Relaxed structures: amorphous SiO2/HfO2 with an oxide layer of 75% W and 25% Gd

Each slab has the added oxide between SiO2 below and HfO2 above. Learned potentials melted, quenched and relaxed it. DFT then relaxed only its middle, for up to 12 steps.

A slab (Gd2Hf24O117Si24W6), relaxed in r2SCAN:
173
Lattice="10.5 0 0 0 10.5 0 0 0 31" pbc="T T F"
O 3.506 0.895 5.48
O 6.03 0.002 5.608
O 0.724 1.404 5.631
O 8.492 1.073 5.708
O 3.828 8.836 5.92
Si 4.524 10.298 6.144
Si 2.151 1.126 6.363
Si 9.848 1.529 6.488
O 7.426 4.479 6.537
O 1.508 7.546 6.481
Si 7.138 0.727 6.553
O 4.62 3.964 6.593
O 1.972 4.996 6.69
O 9.909 5.659 6.771
O 9.697 3.078 6.894
Si 2.565 8.672 6.964
O 6.497 2.115 7.124
O 1.912 10.171 7.085
Si 6.124 3.7 7.196
Si 8.919 4.444 7.243
Si 0.924 6.165 7.155
O 2.488 2.455 7.259
Si 3.104 3.962 7.26
O 7.571 10.186 7.737
O 4.598 0.019 7.782
O 9.974 0.565 7.801
O 3.237 8.404 8.438
Si 8.942 10.105 8.619
O 6.092 4.233 8.739
O 3.309 4.565 8.725
O 0.801 6.593 8.724
O 8.658 4.427 8.861
O 9.435 8.549 8.854
Si 4.135 9.627 9.066
Si 0.191 7.856 9.552
Si 7.369 4.063 9.762
O 1.061 9.203 9.765
O 5.509 9.236 9.862
O 8.74 0.259 10.055
Si 3.615 5.232 10.166
O 4.782 6.423 10.198
O 3.237 10.324 10.277
O 7.558 2.603 10.426
O 7.104 5.116 10.949
O 2.286 5.774 10.893
O 0.06 7.2 11.015
Si 1.938 9.674 11.04
Si 7.993 1.213 11.11
O 4.504 4.33 11.252
Si 6.193 9.374 11.323
Si 5.609 5.569 11.357
O 7.541 8.423 11.468
O 6.666 0.413 11.606
Si 1.476 6.861 11.775
O 2.282 8.292 11.859
O 1.06 0.169 12.008
O 9.1 1.404 12.292
O 5.175 8.87 12.508
O 5.727 6.301 12.774
Si 10.2 0.351 12.925
Si 8.387 8.216 12.881
O 9.47 9.405 13.041
O 9.05 6.773 13.102
O 1.114 6.261 13.203
Si 5.738 7.729 13.532
O 7.194 8.255 14.001
Si 10.231 6.196 14.069
O 0.023 1.003 14.384
O 2.448 4.351 14.502
O 9.898 4.755 14.638
O 4.88 7.411 14.864
O 10.448 7.304 15.246
O 2.87 0.115 15.331
O 7.186 3.228 15.392
Gd 9.45 2.932 15.625
O 1.304 2.58 15.866
O 4.757 4.579 15.892
W 1.349 0.643 15.97
W 2.822 4.005 16.118
O 0.304 9.618 16.202
O 3.906 2.425 16.364
W 5.793 3.089 16.482
W 4.406 7.029 16.609
O 2.904 5.925 16.676
O 7.51 9.337 16.704
O 6.001 1.234 16.943
W 0.234 7.87 17.028
O 8.731 1.233 17.064
O 3.942 8.649 17.056
O 0.285 5.986 17.387
O 1.799 0.757 17.698
O 5.679 6.694 17.742
W 7.496 0.14 17.803
Gd 4.017 0.322 17.81
O 9.602 3.654 17.83
O 1.859 3.921 17.893
O 1.673 8.224 18.011
O 6.122 3.7 18.076
Si 0.365 4.598 18.138
O 9.342 8.158 18.054
O 5.889 9.969 18.793
O 8.278 10.132 19.476
O 3.972 1.882 19.593
O 7.392 1.977 19.677
O 0.396 4.603 19.765
O 3.789 7.192 19.784
O 3.634 9.717 19.792
O 0.434 2.124 19.935
O 3.95 4.369 19.898
O 7.463 4.502 20.042
O 0.38 7.194 19.98
O 7.361 7.562 19.988
Hf 5.471 8.32 20.005
O 0.447 9.706 20.006
Hf 2.265 3.095 20.109
Hf 9.102 3.142 20.112
Hf 5.72 3.232 20.173
Hf 2.069 8.358 20.211
Hf 9.251 8.387 20.203
Hf 3.947 0.511 21.328
Hf 7.452 0.546 21.27
Hf 3.861 5.784 21.343
Hf 0.434 0.62 21.357
Hf 0.382 5.811 21.436
Hf 7.352 5.95 21.395
O 2.281 1.655 21.524
O 5.684 1.667 21.514
O 9.094 1.67 21.544
O 5.553 6.908 21.555
O 5.699 9.613 21.617
O 2.115 4.339 21.737
O 2.155 6.897 21.679
O 9.134 6.895 21.674
O 9.322 4.321 21.79
O 5.643 4.404 21.829
O 9.065 9.645 21.828
O 2.206 9.643 21.855
O 7.412 5.53 23.447
O 0.421 0.282 23.455
O 3.916 0.279 23.459
O 7.42 0.281 23.46
O 0.422 5.53 23.451
O 3.907 5.531 23.451
O 7.423 3.005 23.649
O 0.415 8.256 23.646
O 7.416 8.254 23.643
O 0.422 3.004 23.653
O 3.919 3.003 23.651
O 3.915 8.255 23.652
Hf 2.17 4.121 23.939
Hf 5.669 4.12 23.933
Hf 9.173 4.119 23.936
Hf 2.165 9.372 23.939
Hf 5.667 9.372 23.943
Hf 9.167 9.372 23.939
Hf 0.421 1.533 25.043
Hf 3.921 1.535 25.042
Hf 7.422 1.537 25.042
Hf 0.415 6.786 25.036
Hf 3.913 6.782 25.036
Hf 7.414 6.784 25.032
O 2.168 0.241 25.414
O 5.67 0.242 25.416
O 9.175 0.241 25.412
O 2.166 5.492 25.413
O 5.662 5.491 25.402
O 9.166 5.494 25.403
O 2.172 2.684 25.47
O 5.673 2.684 25.462
O 9.171 2.685 25.469
O 2.162 7.934 25.466
O 5.667 7.932 25.464
O 9.163 7.934 25.463

A slab (Gd2Hf24O117Si24W6), relaxed in r2SCAN:
173
Lattice="10.5 0 0 0 10.5 0 0 0 30" pbc="T T F"
O 4.682 3.587 5.046
O 3.889 1.062 5.13
O 5.248 6.187 5.123
O 7.399 4.626 5.158
O 4.439 8.883 5.22
O 2.062 2.992 5.482
Si 5.783 4.693 5.541
O 0.279 1.008 5.562
O 9.86 3.636 5.734
Si 3.622 2.554 5.769
O 8.658 9.953 5.819
O 9.553 6.292 5.892
Si 5.192 7.603 5.918
Si 4.602 10.347 5.927
O 6.201 0.14 6.095
Si 0.587 2.57 6.054
Si 8.778 4.847 6.058
O 6.732 8.081 6.195
O 0.325 8.695 6.329
Si 10.162 10.208 6.36
Si 7.301 9.563 6.597
Si 10.303 7.266 6.983
O 5.727 4.439 7.133
O 4.367 7.405 7.288
O 3.867 2.398 7.388
O 4.069 10.345 7.472
O 8.222 4.952 7.605
O 1.017 6.368 7.599
O 0.714 2.523 7.67
O 10.142 0.188 7.914
O 9.318 7.638 8.227
O 7.586 9.566 8.2
Si 6.739 4.906 8.291
Si 4.22 1.172 8.414
Si 10.347 1.604 8.681
Si 4.479 6.776 8.761
O 3.24 5.716 8.904
O 5.988 6.204 8.881
O 8.952 2.358 9.001
Si 1.642 5.962 9.042
O 5.696 1.346 9.095
Si 8.499 8.644 9.191
O 6.864 3.915 9.531
O 3.2 0.968 9.655
O 0.946 4.664 9.768
O 4.287 7.858 9.935
O 1.357 7.217 10.047
O 0.612 1.403 10.068
Si 8.138 3.169 10.149
O 9.486 9.482 10.2
O 7.542 7.855 10.254
Si 6.161 1.166 10.663
O 9.077 4.272 10.886
O 6.526 10.127 10.902
O 7.444 2.053 11.102
Si 3.477 0.736 11.243
Si 0.163 4.476 11.197
Si 4.115 8.166 11.511
Si 6.964 8.709 11.523
O 4.859 1.504 11.57
O 3.6 9.685 11.622
Si 0.721 1.558 11.661
Si 1.317 7.194 11.672
Si 9.711 9.464 11.821
O 0.509 3.122 12.035
O 2.248 1.288 12.134
O 0.588 5.779 12.086
O 2.881 7.295 12.179
O 5.62 8.045 12.172
O 0.413 8.43 12.196
O 10.198 0.458 12.3
O 4.96 5.059 12.369
O 8.28 8.992 12.474
O 4.735 2.755 13.913
W 5.237 4.498 13.977
O 6.976 4.399 14.412
O 5.287 6.586 14.855
O 6.145 0.504 15.249
O 0.891 1.946 15.227
O 3.815 4.608 15.296
Gd 3.179 2.356 15.411
O 8.274 2.509 15.36
O 8.067 6.198 15.726
O 7.396 8.749 15.67
O 1.62 5.581 15.935
O 9.97 4.122 16.085
Hf 3.542 6.437 16.134
W 6.62 7.247 16.142
O 2.463 8.142 16.109
O 3.19 0.282 16.181
W 10.018 2.218 16.335
O 10.158 7.566 16.33
O 9.007 0.549 16.389
W 7.091 1.288 16.423
Hf 7.756 4.296 16.373
O 6.048 2.799 16.738
W 0.122 5.961 16.881
O 6.063 5.24 16.977
O 4.882 7.78 16.958
W 2.429 9.571 17.256
O 0.699 9.789 17.393
O 3.278 2.942 17.569
Gd 8.905 9.058 17.576
O 8.529 2.666 17.811
O 0.474 2.154 17.945
O 6.756 0.391 18.038
O 9.109 5.405 17.996
O 7.048 7.617 17.994
O 3.626 5.854 18.104
Hf 4.885 4.037 18.193
O 1.016 6.353 18.392
O 3.203 8.549 18.696
O 2.692 0.516 18.829
Hf 5.145 7.489 18.973
O 9.361 0.072 19.286
Hf 2.18 2.55 19.302
O 5.819 5.513 19.418
O 6.024 2.88 19.468
O 9.477 7.856 19.458
Hf 9.512 2.134 19.608
O 0.97 4.168 19.655
O 3.546 3.926 19.907
Hf 9.742 5.762 19.949
O 5.312 9.369 19.886
Hf 6.156 0.806 19.978
Hf 2.511 5.668 19.963
O 8.717 3.905 20.203
Hf 3.247 9.888 20.342
O 0.78 1.678 20.626
Hf 6.85 4.461 20.617
O 1.384 9.269 20.587
Hf 10.037 9.307 20.626
O 4.332 1.174 20.74
O 4.055 6.891 20.653
O 7.875 1.439 20.769
O 7.94 6.237 20.809
O 0.904 6.557 20.838
O 2.695 0.089 22.352
O 6.196 0.088 22.357
O 9.69 0.091 22.353
O 2.685 5.339 22.356
O 6.184 5.338 22.356
O 9.679 5.34 22.359
O 2.687 2.618 22.546
O 9.688 2.621 22.55
O 6.189 2.617 22.553
O 2.689 7.867 22.55
O 6.191 7.868 22.552
O 9.69 7.868 22.551
Hf 0.937 1.506 22.832
Hf 4.438 1.504 22.836
Hf 7.939 1.504 22.839
Hf 0.937 6.754 22.839
Hf 4.439 6.754 22.837
Hf 7.938 6.753 22.84
Hf 2.685 4.09 23.939
Hf 6.185 4.092 23.942
Hf 9.685 4.09 23.943
Hf 2.691 9.342 23.938
Hf 6.193 9.341 23.943
Hf 9.692 9.341 23.94
O 0.941 0.137 24.305
O 4.443 0.14 24.314
O 7.944 0.137 24.315
O 0.93 5.386 24.313
O 4.434 5.389 24.314
O 7.928 5.386 24.317
O 0.937 2.943 24.363
O 4.433 2.946 24.362
O 7.936 2.943 24.367
O 0.942 8.195 24.366
O 4.44 8.198 24.362
O 7.942 8.194 24.368

A slab (Gd2Hf24O117Si24W6), relaxed in r2SCAN:
173
Lattice="10.5 0 0 0 10.5 0 0 0 30" pbc="T T F"
O 6.951 3.549 5.003
O 6.337 0.711 5.073
O 8.089 6.135 5.329
O 4.456 2.57 5.374
O 9.718 8.455 5.386
Si 6.037 2.273 5.514
O 1.895 8.942 5.537
O 7.079 8.586 5.555
O 0.237 0.528 5.68
Si 8.378 7.651 5.921
O 2.039 2.406 6.01
Si 7.242 4.876 5.975
Si 0.393 9.435 5.979
O 4.548 9.423 6.044
Si 6.135 9.835 5.994
O 3.613 6.975 6.064
O 5.799 5.492 6.369
Si 3.227 8.515 6.392
O 9.952 2.892 6.501
Si 0.662 1.818 6.586
Si 3.451 2.865 6.629
O 3.433 4.455 6.911
Si 4.321 5.8 6.935
O 6.229 2.314 7.112
O 8.01 4.345 7.32
O 8.595 7.397 7.508
O 6.647 10.227 7.492
O 0.296 9.447 7.592
Si 8.977 3.139 7.784
O 3.767 2.085 8.046
O 2.76 8.645 7.966
Si 6.831 1.205 8.113
O 0.946 1.65 8.197
O 8.358 1.677 8.215
O 4.397 6.359 8.431
Si 1.286 8.733 8.653
O 0.512 7.299 8.83
Si 9.351 7.293 8.946
O 9.912 3.589 9.006
O 5.844 1.219 9.417
Si 0.733 2.726 9.386
Si 4.406 2.009 9.545
O 1.955 3.76 9.528
O 8.96 5.882 9.591
Si 4.139 6.593 9.978
O 8.819 8.443 9.999
O 2.591 6.158 10.146
O 1.698 9.287 10.128
O 4.85 3.427 10.175
O 4.167 8.149 10.374
O 3.291 1.406 10.585
Si 1.964 4.828 10.767
O 0.484 2.192 10.862
Si 9.345 5.171 10.985
O 5.079 5.787 11.038
O 9.408 0.191 11.076
Si 2.865 8.695 11.171
O 0.452 5.031 11.276
O 8.46 3.933 11.399
Si 8.752 9.253 11.401
Si 4.66 4.289 11.532
Si 10.348 1.196 11.94
O 3.046 4.307 11.886
O 7.23 9.439 12.043
Si 2.868 0.862 12.076
O 8.942 6.385 12.056
O 3.5 9.886 12.089
O 2.155 7.727 12.227
O 1.263 0.459 12.425
O 9.541 8.693 12.709
O 5.526 3.73 12.792
O 9.549 1.793 13.174
O 6.257 1.073 13.32
O 3.408 1.762 13.28
Gd 7.888 3.173 13.296
Gd 1.058 8.764 13.665
W 8.789 6.867 13.815
W 6.67 9.872 13.821
O 8.262 5.245 14.334
O 7.461 8.025 14.254
Hf 4.846 2.543 14.366
O 5.101 9.297 14.436
O 10.295 7.169 14.719
O 2.316 9.727 15.057
O 6.792 2.727 15.3
O 7.513 10.467 15.347
O 4.255 3.964 15.52
O 4.872 1.104 15.958
Hf 3.832 9.821 16.075
O 10.386 4.625 16.299
Hf 6.757 1.364 16.678
O 5.461 6.188 16.986
O 3.802 8.209 17.214
Hf 4.69 4.365 17.339
O 2.511 0.218 17.487
W 9.637 4.884 17.808
O 8.691 6.398 17.81
O 2.962 3.588 17.901
O 8.413 3.546 17.996
Si 4.602 7.088 18.018
O 6.026 2.914 18.065
O 5.94 10.301 18.108
O 8.182 1 18.235
O 3.844 5.871 18.869
O 8.064 8.691 18.861
O 0.534 4.856 19.11
O 0.591 9.31 19.096
W 2.017 10.492 19.147
O 5.557 7.747 19.206
O 0.759 1.69 19.279
O 6.236 5.051 19.301
W 7.309 10.264 19.294
Hf 2.109 3.306 19.544
W 7.188 3.372 19.625
Hf 7.486 6.832 19.606
O 3.205 9.283 19.691
O 3.115 1.506 19.796
O 6.392 1.599 20.096
O 8.486 5.002 20.094
O 8.644 2.654 20.514
O 9.065 10.423 20.705
O 3.656 3.746 20.839
O 9.093 7.234 20.784
Hf 4.787 5.497 20.874
Hf 10.341 8.801 20.892
Hf 10.196 1.562 20.968
Hf 10.288 5.467 20.995
Hf 4.73 8.722 20.991
O 6.581 9.747 20.96
Hf 4.652 1.842 21.055
O 0.83 3.554 21.346
O 6.261 3.667 21.335
O 6.424 6.852 21.386
O 0.981 7.026 21.369
O 3.778 7.038 21.407
O 1.107 10.498 21.379
O 4.206 0.057 21.586
O 5.206 1.764 23.031
O 10.458 1.763 23.025
O 5.207 5.263 23.032
O 10.458 5.264 23.026
O 5.208 8.762 23.031
O 10.458 8.763 23.027
O 2.485 1.758 23.227
O 7.733 1.759 23.227
O 2.485 5.259 23.225
O 7.734 5.259 23.226
O 2.486 8.759 23.223
O 7.735 8.758 23.227
Hf 1.373 0.008 23.51
Hf 6.622 0.007 23.516
Hf 1.372 3.508 23.51
Hf 6.621 3.509 23.515
Hf 1.372 7.008 23.509
Hf 6.622 7.008 23.515
Hf 3.958 1.757 24.616
Hf 9.21 1.758 24.611
Hf 3.957 5.258 24.615
Hf 9.209 5.258 24.612
Hf 3.957 8.757 24.614
Hf 9.21 8.757 24.613
O 0.005 0.012 24.983
O 2.813 0.008 25.038
O 5.253 0.01 24.988
O 8.065 0.008 25.039
O 0.005 3.51 24.982
O 2.812 3.509 25.038
O 5.253 3.51 24.989
O 8.065 3.509 25.038
O 0.005 7.011 24.984
O 2.812 7.008 25.037
O 5.253 7.011 24.989
O 8.064 7.008 25.04

A slab (Gd2Hf24O117Si24W6), relaxed in r2SCAN:
173
Lattice="10.5 0 0 0 10.5 0 0 0 31" pbc="T T F"
O 7.549 8.555 5.487
O 10.416 8.448 5.624
O 9.002 6.321 5.669
O 5.518 10.246 5.832
O 6.22 2.295 6.019
Si 8.935 7.883 6.029
O 3.552 1.296 6.129
O 8.865 1.651 6.212
O 2.268 9.375 6.24
O 2.024 6.709 6.281
O 0.997 1.225 6.357
O 0.493 4.634 6.427
Si 5.123 1.172 6.509
O 8.237 4.099 6.478
Si 1.264 8.144 6.528
Si 6.49 9.203 6.566
Si 7.66 2.62 6.731
Si 9.44 5.14 6.697
Si 2.34 0.419 6.763
Si 1.809 5.321 7.147
Si 10.136 1.412 7.182
O 3.163 4.462 7.45
O 5.609 8.139 7.422
O 8.773 8.165 7.637
O 7.305 10.165 7.614
O 9.89 0.076 8.06
O 5.156 1.197 8.147
O 0.75 8.021 8.077
O 10.246 2.674 8.211
O 9.471 5.821 8.174
O 7.465 2.416 8.335
Si 8.641 9.618 8.339
O 2.434 0.303 8.373
O 1.423 5.681 8.7
O 5.323 3.706 8.847
Si 4.047 4.688 8.842
O 4.529 6.225 8.853
Si 0.167 6.698 8.873
Si 5.025 7.752 8.898
Si 6.013 2.256 9.044
O 3.753 8.69 9.314
Si 2.844 9.973 9.694
Si 0.075 2.471 9.795
O 8.413 9.451 9.908
O 1.631 2.863 9.958
O 6.21 7.956 10.012
O 3.331 4.676 10.299
O 10.253 7.09 10.362
O 9.617 3.554 10.511
O 3.644 0.557 10.596
O 10.449 1.089 10.622
O 6.178 1.796 10.579
O 1.538 9.528 10.564
Si 7.305 8.78 10.877
Si 2.313 3.759 11.116
Si 0.725 0.017 11.606
O 6.605 9.925 11.745
Si 9.531 6.969 11.785
O 8.173 7.831 11.889
Si 6.223 0.979 11.996
Si 9.975 4.118 11.976
O 1.095 4.452 11.985
Si 3.379 1.237 12.058
O 3.223 2.847 12.075
O 9.106 5.465 12.153
O 1.938 0.663 12.537
O 10.156 9.885 12.597
O 4.803 0.977 12.785
O 7.368 1.624 12.919
O 0.213 7.237 12.931
O 9.545 3.101 13.12
Si 8.286 2.476 13.951
Gd 9.269 10.008 14.565
O 7.44 3.666 14.663
W 0.487 6.742 14.699
O 7.069 9.279 14.937
O 8.932 1.505 15.034
O 10.09 5.294 15.176
O 2.142 6.763 15.361
O 7.859 6.681 15.533
O 10.161 8.026 15.531
O 4.466 1.285 15.734
O 5.091 7.077 15.74
O 1.005 10.291 15.77
O 1.404 2.902 15.86
W 6.645 7.926 16.014
Hf 8.103 4.76 16.102
O 4.374 9.304 17.038
O 9.494 3.677 17.091
O 9.25 9.867 17.082
Gd 3.39 7.354 17.159
W 4.671 0.619 17.297
W 0.706 3.296 17.366
W 0.437 10.084 17.414
O 6.997 4.92 17.643
O 6.925 8.354 17.715
O 6.309 1.246 17.833
O 1.567 4.867 17.798
O 1.569 8.577 17.922
O 0.67 1.381 18.029
O 3.31 1.312 18.264
O 2.85 6.909 19.405
O 8.134 3.123 19.525
O 0.428 3.317 19.536
O 5.548 6.688 19.485
O 0.134 9.708 19.488
Hf 6.946 4.928 19.648
O 8.085 6.729 19.59
O 5.383 10.037 19.574
O 5.628 3.26 19.651
O 2.858 3.368 19.702
O 7.965 10.229 19.656
Hf 6.895 1.512 19.805
O 0.435 6.826 19.761
Hf 6.92 8.455 19.825
Hf 1.88 1.629 19.895
Hf 1.685 5.046 19.941
O 2.507 10.101 19.912
W 1.638 8.4 20.026
Hf 9.49 3.177 21.055
Hf 4.34 3.306 21.119
Hf 4.404 6.702 21.093
Hf 9.403 6.655 21.114
Hf 4.256 10.205 21.145
Hf 9.415 10.223 21.1
O 8.396 4.9 21.248
O 3.25 1.511 21.342
O 3.163 5.114 21.317
O 3.064 8.337 21.35
O 0.464 1.397 21.401
O 8.416 1.473 21.374
O 8.419 8.449 21.364
O 5.708 1.395 21.515
O 0.421 4.938 21.535
O 5.698 5.017 21.536
O 5.67 8.421 21.548
O 0.525 8.522 21.563
O 4.563 3.203 23.207
O 9.815 3.207 23.197
O 4.564 6.7 23.207
O 9.815 6.699 23.197
O 4.568 10.2 23.205
O 9.819 10.199 23.197
O 1.843 3.195 23.399
O 7.09 3.199 23.402
O 1.843 6.695 23.401
O 7.092 6.698 23.403
O 1.845 10.196 23.396
O 7.093 10.198 23.398
Hf 0.733 1.444 23.681
Hf 5.98 1.447 23.691
Hf 0.729 4.945 23.684
Hf 5.978 4.949 23.692
Hf 0.732 8.444 23.682
Hf 5.981 8.448 23.691
Hf 3.313 3.194 24.791
Hf 8.568 3.198 24.785
Hf 3.315 6.694 24.791
Hf 8.569 6.696 24.786
Hf 3.315 10.194 24.789
Hf 8.569 10.197 24.783
O 2.168 1.443 25.212
O 4.611 1.448 25.163
O 7.423 1.447 25.212
O 9.863 1.45 25.151
O 2.167 4.943 25.214
O 4.608 4.949 25.166
O 7.421 4.948 25.215
O 9.861 4.95 25.158
O 2.168 8.446 25.213
O 4.61 8.447 25.162
O 7.422 8.449 25.213
O 9.863 8.447 25.153

A slab (Gd2Hf24O117Si24W6), relaxed in r2SCAN:
173
Lattice="10.5 0 0 0 10.5 0 0 0 30" pbc="T T F"
O 5.884 4.93 5.017
O 6.747 2.186 5.103
O 7.482 9.965 5.169
O 4.007 6.961 5.301
O 6.456 7.503 5.315
O 4.28 2.982 5.466
O 2.08 8.963 5.509
O 2.395 1.121 5.585
O 1.597 6.34 5.638
Si 5.82 3.424 5.673
O 1.711 3.65 5.669
Si 5.43 6.338 5.744
Si 7.099 0.85 5.969
Si 2.645 7.499 5.991
O 8.898 7.745 6.027
Si 7.484 8.54 5.981
Si 2.865 2.581 6.106
O 9.919 5.189 6.088
Si 1.023 4.974 6.28
Si 1.762 10.338 6.34
O 0.201 0.15 6.669
O 5.765 0.5 6.869
Si 9.241 6.435 6.918
O 8.332 1.097 6.989
O 6.34 3.605 7.213
O 5.428 6.012 7.359
O 7.07 8.876 7.529
O 7.943 5.783 7.609
O 2.886 7.628 7.595
O 3.097 2.569 7.705
Si 9.657 0.679 7.8
O 2.472 10.2 7.783
O 1.308 4.886 7.882
Si 6.574 5.019 7.996
O 10.321 6.966 8.039
Si 6.027 9.979 8.12
Si 3.154 8.936 8.517
O 10.076 2.051 8.594
O 4.735 9.194 8.647
Si 0.542 5.84 8.963
O 9.505 10 8.958
Si 3.184 2.372 9.28
O 6.662 0.166 9.45
O 4.445 1.415 9.551
O 6.524 4.793 9.572
O 9.709 5.268 9.709
O 1.818 1.731 9.877
O 2.663 8.779 10.018
Si 0.257 2.068 10.096
O 3.473 3.739 10.1
O 1.595 6.212 10.121
Si 5.77 1.105 10.427
Si 9.691 9.96 10.581
O 6.697 2.403 10.721
O 9.998 0.977 11.011
O 0.089 3.362 11.026
Si 6.679 4.005 10.973
Si 9.681 4.686 11.215
O 0.401 9.069 11.152
Si 1.998 8.971 11.467
O 8.409 9.471 11.507
O 8.123 4.444 11.636
Si 3.778 3.848 11.705
O 5.223 0.425 11.792
O 5.342 4.342 11.836
Si 1.645 6.087 11.752
O 2.735 4.98 12.243
O 0.101 5.647 12.185
O 2.657 10.265 12.181
O 2.103 7.555 12.3
O 3.554 2.372 12.378
Si 3.876 0.769 12.7
W 8.342 9.573 13.404
O 7.213 0.314 13.968
O 9.895 9.971 14.021
O 4.17 0.507 14.239
O 7.81 8.062 14.282
O 5.14 4.412 14.421
O 7.789 3.588 15.656
Gd 5.699 0.423 15.754
W 5.796 4.322 15.992
O 6.825 5.879 16.225
Hf 7.436 7.802 16.289
O 5.406 8.465 16.269
O 5.589 2.56 16.437
O 7.582 9.793 16.737
O 4.31 5.071 17.027
O 9.236 7.692 17.174
W 8.568 3.381 17.262
O 9.184 1.718 17.432
O 9.788 4.66 17.526
O 1.451 6.425 17.545
O 4.673 10.39 17.837
Gd 9.385 9.828 18.045
W 2.889 5.511 18.128
W 5.024 8.651 18.082
O 2.098 3.926 18.346
O 3.681 7.505 18.286
O 6.649 7.668 18.321
O 7.224 3.795 18.382
Hf 10.118 6.543 18.593
O 0.894 0.178 18.886
O 10.316 8.218 19.683
O 8.532 6.029 19.806
O 3.22 5.518 19.924
O 8.124 9.403 19.952
O 2.942 1.974 20.122
O 0.514 5.401 20.106
O 5.533 9.045 20.065
O 2.864 9.475 20.102
O 8.198 2.093 20.222
O 5.742 2.106 20.276
O 5.919 5.615 20.313
W 1.855 0.444 20.356
O 0.5 2.229 20.404
Hf 7.008 7.376 20.391
Hf 1.745 3.817 20.501
Hf 6.935 3.802 20.476
Hf 7.09 0.466 20.695
Hf 9.729 8.956 21.577
Hf 4.353 2.118 21.741
Hf 9.557 2.278 21.721
O 8.499 4.058 21.738
Hf 4.393 5.733 21.726
Hf 9.762 5.763 21.677
Hf 4.205 9.072 21.728
O 0.692 0.046 21.814
O 3.267 3.895 21.84
O 8.417 7.447 21.838
O 3.301 7.35 21.856
O 8.625 0.375 21.992
O 3.266 0.423 22.059
O 5.803 7.432 22.111
O 5.795 0.323 22.178
O 5.786 3.83 22.176
O 0.513 3.974 22.196
O 0.41 7.384 22.207
O 4.638 2.134 23.796
O 9.887 2.137 23.794
O 4.634 5.624 23.798
O 9.883 5.624 23.804
O 4.636 9.124 23.791
O 9.885 9.123 23.793
O 1.911 2.127 23.984
O 7.161 2.131 23.992
O 1.908 5.623 23.998
O 7.159 5.628 24.001
O 1.907 9.121 23.982
O 7.158 9.129 23.989
Hf 0.796 0.375 24.271
Hf 6.046 0.379 24.279
Hf 0.791 3.874 24.284
Hf 6.043 3.878 24.285
Hf 0.791 7.372 24.283
Hf 6.043 7.377 24.28
Hf 3.377 2.124 25.375
Hf 8.631 2.128 25.378
Hf 3.379 5.622 25.38
Hf 8.627 5.627 25.387
Hf 3.376 9.122 25.37
Hf 8.627 9.127 25.376
O 4.667 0.375 25.742
O 9.919 0.379 25.738
O 4.667 7.376 25.747
O 2.228 0.372 25.796
O 7.48 0.378 25.807
O 2.228 3.87 25.809
O 4.667 3.876 25.755
O 7.479 3.877 25.814
O 9.919 3.874 25.757
O 2.229 7.377 25.806
O 7.478 7.382 25.808
O 9.918 7.379 25.754
